Relaxed structures from a DFT study of the gas-phase silylation Cu(dmap)2 + SiH4 → Cu(SiH3)(dmap) + Hdmap; Hdmap: 1-dimethylamino-2-propanol, dmap: 1-dimethylamino-2-propoxide

They can include metastable forms and fragments. Learned potentials proposed many of the starting structures.

A free molecule (5 C, 1 Cu, 15 H, 1 N, 1 O and 1 Si atoms, doublet), relaxed in ωB97X-D3(BJ):
24
pbc="F F F"
Cu -0.492 1.544 -0.149
C 1.817 -0.487 -2.737
H 2.511 0.234 -3.193
H 0.925 -0.555 -3.382
H 2.31 -1.473 -2.702
C 1.421 -0.002 -1.345
H 2.348 0.038 -0.73
O 0.815 1.254 -1.4
C 0.449 -0.986 -0.683
H -0.371 -1.192 -1.389
H 0.921 -1.949 -0.408
N -0.163 -0.358 0.516
C -1.367 -1.08 0.944
H -1.804 -0.583 1.821
H -2.108 -1.078 0.133
H -1.121 -2.125 1.208
C 0.793 -0.248 1.629
H 0.31 0.272 2.468
H 1.12 -1.251 1.961
H 1.671 0.329 1.312
Si -2.172 2.312 1.243
H -1.886 1.935 2.668
H -3.493 1.667 0.95
H -2.435 3.783 1.265

The products' complex (10 C, 1 Cu, 28 H, 2 N, 2 O and 1 Si atoms, doublet), relaxed in ωB97X-D3(BJ):
44
pbc="F F F"
Cu -0.018 0.536 0.81
C 2.884 0.391 -2.04
H 2.17 -0.25 -2.583
H 3.885 -0.07 -2.096
H 2.921 1.366 -2.548
C 2.421 0.584 -0.594
H 3.19 1.212 -0.087
O 1.172 1.189 -0.54
C 2.361 -0.767 0.125
H 3.366 -1.203 0.295
H 1.776 -1.467 -0.491
N 1.641 -0.629 1.408
C 2.406 0.159 2.382
H 3.382 -0.315 2.595
H 2.574 1.171 1.992
H 1.831 0.235 3.315
C 1.319 -1.95 1.957
H 2.242 -2.528 2.157
H 0.7 -2.502 1.237
H 0.765 -1.837 2.898
C -1.408 -1.819 -2.684
H -0.322 -1.727 -2.842
H -1.654 -2.884 -2.566
H -1.923 -1.434 -3.578
C -1.815 -1.039 -1.444
H -2.893 -1.2 -1.26
O -1.072 -1.572 -0.343
C -1.538 0.454 -1.644
H -2.237 0.84 -2.414
H -0.506 0.588 -1.998
N -1.657 1.258 -0.415
C -1.321 2.662 -0.708
H -2.04 3.094 -1.43
H -0.3 2.703 -1.107
H -1.365 3.242 0.225
C -3.01 1.189 0.146
H -3.08 1.858 1.012
H -3.246 0.174 0.491
H -3.764 1.493 -0.605
Si -1.292 0.178 2.749
H -1.558 -1.418 0.48
H -0.542 -0.183 3.998
H -2.254 1.238 3.198
H -2.192 -1.024 2.547
